Relaxed structures: TaN on Cd2SeTe(001)

The contact is strained to fit the semiconductor's face, in one or more orientations, and the learned potential PET-MAD chose the terminations. DFT then relaxed each cell, with the semiconductor's middle held.

A periodic cell with two interfaces (Cd32N48Se21Ta44Te16), relaxed in r2SCAN:
161
Lattice="9.0005 0 0 0 9.0015 0 -1.8216 -2.9217 39.9214" pbc="T T T"
Cd 2.25 2.25 0
Cd 6.75 2.25 0
Cd 2.25 6.751 0
Cd 6.75 6.751 0
Te 0 2.25 1.693
Te 4.5 2.25 1.693
Te 0 6.751 1.693
Te 4.5 6.751 1.693
Cd 0 0 3.385
Cd 4.5 0 3.385
Cd 0 4.501 3.385
Cd 4.5 4.501 3.385
Se 2.25 0 4.854
Se 6.75 0 4.854
Se 2.25 4.501 4.854
Se 6.75 4.501 4.854
Cd 2.25 2.25 6.324
Cd 6.75 2.25 6.324
Cd 2.25 6.751 6.324
Cd 6.75 6.751 6.324
Te 4.513 6.665 7.957
Te -0.017 6.768 7.966
Te 4.516 2.209 8.093
Te -0.023 2.275 8.093
Cd 4.477 -0.128 9.703
Cd 0.015 -0.028 9.752
Cd 4.445 4.499 9.795
Cd 0.011 4.593 9.774
Se 2.244 -0.747 11.129
Se 6.745 -0.473 11.148
Se 2.203 2.425 11.061
Se 2.251 5.577 11.108
Se 6.734 4.498 11.262
Ta 6.723 6.344 12.909
N 4.504 0.931 13.083
Ta 2.222 3.948 13.133
Ta 2.497 0.958 13.168
N 4.888 6.946 13.291
N -0.171 0.934 13.387
Ta 6.522 0.876 13.419
N 0.191 3.953 13.393
N 4.23 3.957 13.406
N -0.398 6.927 13.402
Ta 4.387 -0.65 14.587
Ta 0.118 -0.623 14.614
Ta 4.542 2.442 14.637
Ta -0.068 2.477 14.623
N 2.195 -0.569 14.703
N 6.734 2.45 14.749
Ta 4.596 5.429 14.725
N 6.659 -0.52 14.824
N 2.195 2.409 14.752
N 2.202 5.398 14.783
N 6.724 5.438 14.765
Ta 0.085 5.468 14.783
N 4.319 0.935 16.186
N -0.221 3.922 16.247
N 4.253 6.934 16.22
N -0.182 0.903 16.254
Ta 2.061 3.88 16.35
N 4.261 3.882 16.266
Ta 6.574 3.916 16.32
Ta 2.057 6.924 16.301
N -0.249 7.03 16.279
Ta 2.067 0.925 16.4
Ta 6.565 7 16.372
Ta 6.597 0.967 16.468
Ta 4.661 -0.564 17.74
Ta 4.703 5.452 17.721
Ta 0.198 -0.582 17.795
Ta 4.693 2.427 17.768
Ta 0.191 2.48 17.82
Ta 0.127 5.447 17.781
N 2.479 5.416 17.805
N 2.469 -0.576 17.89
N 2.487 2.41 17.931
N 6.939 5.454 17.945
N 6.957 -0.568 18
N 6.998 2.468 17.978
N 4.448 3.959 19.295
N 4.453 6.941 19.286
N 4.476 0.922 19.371
N -0.042 0.952 19.384
N -0.061 3.967 19.429
Ta 2.253 3.981 19.422
Ta 2.232 6.875 19.423
N -0.055 6.967 19.445
Ta 2.227 0.897 19.543
Ta 6.689 0.934 19.522
Ta 6.705 3.926 19.527
Ta 6.717 6.932 19.552
N 2.567 2.4 20.924
Ta 4.789 5.469 20.873
N 2.558 -0.613 20.988
Ta 4.732 -0.613 20.974
Ta 0.375 -0.483 20.958
N 7.076 -0.525 21.048
N 7.091 2.402 21.029
Ta 0.347 2.453 20.959
Ta 4.768 2.499 20.969
Ta 0.362 5.463 20.968
N 2.629 5.469 20.996
N 7.112 5.402 21.08
Ta 2.399 3.858 22.421
N 0.097 0.927 22.508
N 4.703 0.948 22.513
N 0.156 3.931 22.533
N 4.609 3.949 22.545
N 0.031 6.928 22.488
Ta 6.752 0.929 22.609
Ta 6.715 3.907 22.602
N 4.599 6.949 22.564
Ta 2.335 7.018 22.63
Ta 6.785 6.964 22.639
N 7.18 2.451 23.849
N 7.082 -0.547 23.929
N 2.277 2.46 23.896
N 6.752 5.427 23.883
Ta 4.485 5.492 23.93
Ta 0.188 2.356 24.045
Ta 0.472 5.44 24.023
N 2.46 5.355 24.047
Ta 0.298 -0.638 24.062
N 2.345 -0.52 24.055
Ta 3.471 1.023 24.074
Se 0.079 6.756 26.139
Cd 6.419 -0.772 26.191
Se 0.078 1.072 26.165
Se 4.719 1.394 26.151
Se 4.616 6.222 26.316
Cd 0.489 3.916 26.693
Cd 4.901 3.817 27.538
Cd 0.579 -0.634 28.516
Te 7.36 3.825 28.827
Te 2.45 3.824 28.883
Te 3.177 -0.655 29.054
Te 6.93 -0.655 29.092
Cd 2.675 6.089 30.63
Cd 2.669 1.577 30.652
Cd 7.159 1.696 30.674
Cd 7.152 5.977 30.655
Se 0.416 1.582 32.132
Se 4.927 1.618 32.15
Se 4.926 6.045 32.145
Se 0.417 6.078 32.118
Cd 0.429 -0.671 33.597
Cd 4.929 -0.671 33.597
Cd 0.429 3.829 33.597
Cd 4.929 3.829 33.597
Te 2.679 -0.671 35.29
Te 7.179 -0.671 35.29
Te 2.679 3.829 35.29
Te 7.179 3.829 35.29
Cd 2.679 1.579 36.982
Cd 7.179 1.579 36.982
Cd 2.679 6.08 36.982
Cd 7.179 6.08 36.982
Se 0.429 1.579 38.451
Se 4.929 1.579 38.451
Se 0.429 6.08 38.451
Se 4.929 6.08 38.451

A periodic cell with two interfaces (Cd16N28Se10Ta26Te8), relaxed in r2SCAN:
88
Lattice="4.5002 4.5008 0 -4.5002 4.5008 0 -2.0589 2.3495 43.2775" pbc="T T T"
Cd -2.25 2.25 0
Cd 2.25 2.25 0
Te 0 2.25 1.693
Te 0 6.751 1.693
Cd 0 4.501 3.385
Cd 0 9.002 3.385
Se -2.25 4.501 4.854
Se 2.25 4.501 4.854
Cd -2.25 6.751 6.324
Cd 2.25 6.751 6.324
Te 0.005 2.313 8.024
Te -0.003 6.775 8.005
Cd 0.026 4.585 9.749
Cd 0.002 9.047 9.669
Se -2.258 4.294 11.099
Se 2.283 4.435 11.14
Ta -2.527 4.567 13.588
Ta 2.384 4.821 13.638
N -4.507 4.696 13.655
N -1.981 2.282 13.774
N 0.283 4.388 13.783
N -2.404 6.552 13.761
Ta 0.134 2.464 13.858
N -2.077 4.465 15.675
N 0.053 2.335 15.823
N 2.411 4.504 15.76
N 0.008 6.84 15.797
Ta -4.336 4.475 15.864
Ta 0.198 4.728 15.901
Ta -2.139 6.67 15.93
Ta 2.17 6.74 15.934
Ta -2.33 4.769 17.874
Ta 2.095 4.783 17.905
Ta 0.166 2.258 18.05
N -0.147 4.521 18.03
N -0.113 9.021 18.016
N -2.123 2.529 18.054
Ta 0.106 6.77 18.102
N -2.104 7.07 18.056
N -2.227 4.567 20.044
N 2.294 4.566 20.127
Ta -2.124 2.301 20.174
Ta -4.473 4.804 20.152
Ta 0.069 4.774 20.195
Ta -2.164 6.787 20.18
N 0.091 2.532 20.267
N 0.071 7.041 20.265
Ta -2.083 4.788 22.241
N -2.373 2.553 22.287
N 0.181 4.534 22.346
N -4.319 4.576 22.295
Ta 2.437 4.824 22.319
N -2.352 7.025 22.303
Ta -0.084 6.773 22.436
Ta -0.094 2.327 22.475
Ta -1.969 2.519 24.41
Ta -2.017 6.865 24.425
N -2.164 4.686 24.537
Ta -4.306 4.784 24.477
Ta -0.063 4.846 24.471
N -2.158 9.227 24.538
N 0.227 7.044 24.59
N -4.264 7.047 24.656
Ta -2.27 9.307 26.502
N -1.819 2.243 26.572
N 0.304 4.935 26.56
N -2.116 7.172 26.597
Ta -0.148 7.045 26.701
N 0.019 9.137 26.704
Ta -4.327 6.603 26.769
Se 0.297 6.882 29.197
Se -4.139 6.836 29.263
Cd 0.101 4.635 30.595
Cd -4.334 4.579 30.685
Te -2.118 9.109 32.312
Te -2.073 4.597 32.361
Cd -2.048 2.332 34.033
Cd -2.054 6.872 34.02
Se -4.302 6.849 35.492
Se 0.192 6.853 35.488
Cd -4.309 4.6 36.953
Cd 0.191 4.6 36.953
Te -2.059 4.6 38.646
Te -2.059 9.101 38.646
Cd -2.059 2.35 40.338
Cd -2.059 6.85 40.338
Se -4.309 6.85 41.807
Se 0.191 6.85 41.807
